Relaxed structures: Fm-3m HfN(100) on Im-3m Mo(100)

1 cell of HfN(100) on 1 of Mo(100), with [01-1] along [001]; the film is strained by −1.4% and −1.4% in the plane and +0.6% along its normal. The learned potential PET-MAD placed the film on the substrate, for up to three pairs of terminations. DFT then relaxed up to 6 Å on each side of the interface, with the rest of the substrate held and the rest of the film rigid, and the same atoms of each slab alone.

The strained slab of Fm-3m HfN(100) alone (6 Hf and 6 N atoms), relaxed in r2SCAN+rVV10:
12
Lattice="3.1488 0 0 0 3.1488 0 0 0 25.6" pbc="T T F"
N 3.141 0.011 7.08
Hf 1.567 1.585 7.277
N 1.566 1.585 9.373
Hf 3.141 0.011 9.477
Hf 1.567 1.586 11.611
N 3.141 0.011 11.739
Hf 3.141 0.011 13.929
N 1.566 1.586 13.929
N 3.144 0.01 16.204
Hf 1.567 1.584 16.19
Hf 3.145 0.011 18.357
N 1.572 1.585 18.575
